Relaxed point defects in NbAlCo (Cmcm)

Each is one defect in a periodic cell, named by the atoms that it adds and removes. Nearby atoms may have rearranged, and its site needn't be the most stable one. Unless it was free, the lattice is the bulk crystal's, which may come from another functional.

One Nb vacancy (Al16Co16Nb15, net moment 27 μB), relaxed in r2SCAN:
47
Lattice="4.8465 0 -8.1812 4.8465 0 8.1812 -4.8465 -8.5678 0" pbc="T T T"
Al 2.435 -5.853 -6.16
Co 3.652 -3.643 -6.155
Co 1.237 -7.931 -6.14
Al 4.847 -1.588 -6.142
Nb 0 -5.73 -4.742
Nb 2.422 -1.44 -4.609
Al 2.419 -4.286 -4.12
Al 4.847 -0.027 -4.091
Nb 2.419 -7.138 -3.587
Nb 4.847 -2.857 -3.568
Al 0 -7.011 -2.065
Co -1.2 -4.958 -2.07
Co 1.2 -4.958 -2.07
Co 3.653 -4.955 -2.077
Al 2.428 -2.733 -2.051
Co 1.225 -0.663 -2.05
Co 3.605 -0.655 -2.042
Co 6.088 -0.655 -2.042
Nb -2.44 -7.151 -0.561
Nb 2.44 -7.151 -0.561
Nb 4.847 -2.961 -0.506
Nb 0 -2.866 -0.541
Al 2.419 -4.294 -0.019
Al 0 -0.03 0.005
Al 4.847 -0.011 -0.018
Nb 0 -5.735 0.501
Nb 2.423 -1.447 0.527
Nb 7.27 -1.447 0.527
Co -1.234 -7.921 2.034
Co 1.234 -7.921 2.034
Co 3.61 -7.931 2.041
Al 2.412 -5.853 2.021
Co 1.194 -3.643 2.026
Co 3.657 -3.635 2.023
Co 6.036 -3.635 2.023
Al 4.847 -1.569 2.041
Nb 0 -5.726 3.537
Nb 2.425 -1.44 3.572
Al 2.427 -4.286 4.061
Al 4.847 -0.008 4.079
Nb 2.428 -7.138 4.594
Nb 4.847 -2.875 4.615
Al 0 -7.008 6.108
Co 1.194 -4.955 6.104
Al 2.419 -2.733 6.13
Co 3.621 -0.663 6.131
Al 2.427 -4.294 8.163

One Co vacancy (Al16Co15Nb16, net moment 27.2 μB), relaxed in r2SCAN:
47
Lattice="4.8465 0 -8.1812 4.8465 0 8.1812 -4.8465 -8.5678 0" pbc="T T T"
Al 0.073 -8.493 -8.101
Al 2.312 -6.008 -6.136
Co 3.658 -3.648 -6.136
Al 4.87 -1.571 -6.136
Nb -0.02 -5.655 -4.578
Nb 2.458 -1.433 -4.624
Al 0.073 -8.493 -4.171
Al 2.437 -4.309 -4.109
Nb 4.856 -2.843 -3.567
Nb 2.463 -7.132 -3.5
Al 2.438 -2.722 -2.053
Co 3.651 -0.663 -2.092
Co 6.085 -0.663 -2.075
Al 0.025 -7.014 -2.05
Co -1.186 -4.948 -2.041
Co 1.201 -4.939 -2.045
Co 3.66 -4.948 -2.05
Co 1.238 -0.663 -2.015
Nb -2.384 -7.132 -0.59
Nb 2.45 -7.146 -0.511
Nb 0.009 -2.843 -0.524
Nb 4.849 -2.849 -0.54
Al -2.41 -4.309 0.019
Al 2.414 -4.282 -0.006
Al 4.86 -0.011 -0.009
Nb 4.826 -5.655 0.488
Nb 2.478 -1.449 0.529
Nb 7.305 -1.433 0.533
Nb -0.008 -5.731 0.554
Co -1.275 -8.003 2.045
Co 3.505 -7.966 2.045
Co 1.21 -7.885 2.045
Al 2.439 -5.826 2.045
Co 6.054 -3.652 2.045
Co 1.205 -3.623 2.045
Co 3.649 -3.626 2.045
Al 4.889 -1.578 2.045
Nb -0.008 -5.731 3.537
Nb 2.478 -1.449 3.561
Al 2.414 -4.282 4.097
Al 4.86 -0.011 4.099
Nb 2.45 -7.146 4.602
Nb 4.849 -2.849 4.63
Al 0.025 -7.014 6.14
Co 1.201 -4.939 6.135
Al 2.438 -2.722 6.143
Co 3.651 -0.663 6.182

One Al vacancy (Al15Co16Nb16, net moment 29.9 μB), relaxed in r2SCAN:
47
Lattice="4.8465 0 -8.1812 4.8465 0 8.1812 -4.8465 -8.5678 0" pbc="T T T"
Co 1.227 -7.905 -6.136
Al 2.422 -5.833 -6.136
Co 3.657 -3.625 -6.136
Al 4.847 -1.555 -6.136
Nb 0 -5.728 -4.636
Nb 2.421 -1.445 -4.64
Al 2.42 -4.283 -4.094
Al 4.847 -0.014 -4.08
Nb 2.424 -7.141 -3.564
Nb 4.847 -2.846 -3.553
Co 1.23 -0.665 -2.074
Al 0 -7.025 -2.024
Co -1.192 -4.95 -2.046
Co 1.192 -4.95 -2.046
Co 3.655 -4.95 -2.044
Al 2.423 -2.727 -2.045
Co 3.617 -0.665 -2.016
Co 6.076 -0.665 -2.016
Nb -2.423 -7.141 -0.526
Nb 2.423 -7.141 -0.526
Nb 4.847 -2.863 -0.505
Nb 0 -2.846 -0.537
Al 2.426 -4.283 0.004
Al 7.267 -4.283 0.004
Al 0 -0.014 -0.011
Al 4.847 -0.052 0.078
Nb 0 -5.712 0.531
Nb 4.847 -5.728 0.546
Nb 2.425 -1.445 0.55
Nb 7.268 -1.445 0.55
Co -1.239 -7.922 2.045
Co 1.239 -7.922 2.045
Co 3.62 -7.905 2.045
Al 2.425 -5.833 2.045
Co 1.19 -3.625 2.045
Co 3.689 -3.515 2.045
Co 6.004 -3.515 2.045
Nb 2.425 -1.445 3.541
Nb 0 -5.712 3.56
Al 4.847 -0.052 4.013
Al 2.426 -4.283 4.087
Nb 2.423 -7.141 4.617
Nb 4.847 -2.863 4.596
Al 0 -7.025 6.114
Co 1.192 -4.95 6.137
Al 2.423 -2.727 6.136
Co 3.617 -0.665 6.107
